Relaxed crystal structures

Ti4SnN2 (Cmcm), relaxed in r2SCAN:
{"group": "Cmcm", "cell": {"a": 3.212, "b": 10.579, "c": 10.945}, "sites": [["Ti", "4a", 0, 0, 0], ["Ti", "4c", 0, 0.4011, 0.25], ["Ti", "8f", 0, 0.251, 0.5971], ["Sn", "4c", 0, 0.108, 0.25], ["N", "8f", 0, 0.3669, 0.0591]]}

MgTi4N2 (Cmcm), relaxed in r2SCAN:
{"group": "Cmcm", "cell": {"a": 3.12, "b": 10.61, "c": 11.019}, "sites": [["Ti", "4a", 0, 0, 0], ["Ti", "4c", 0, 0.4052, 0.25], ["Ti", "8f", 0, 0.2521, 0.5982], ["Mg", "4c", 0, 0.1094, 0.25], ["N", "8f", 0, 0.3667, 0.0591]]}
